Relaxed crystal structures

Ba4Mo3O10 (Cmce), no spin, relaxed in r2SCAN:
{"group": "Cmce", "cell": {"a": 5.88, "b": 13.479, "c": 13.096}, "sites": [["Ba", "8f", 0, 0.2436, 0.1008], ["Ba", "8f", 0, 0.5412, 0.138], ["Mo", "4a", 0, 0, 0], ["Mo", "8f", 0, 0.8755, 0.1534], ["O", "8e", 0.25, 0.3761, 0.25], ["O", "8f", 0, 0.0376, 0.1516], ["O", "16g", 0.266, 0.3949, 0.0328], ["O", "8f", 0, 0.7341, 0.1352]]}
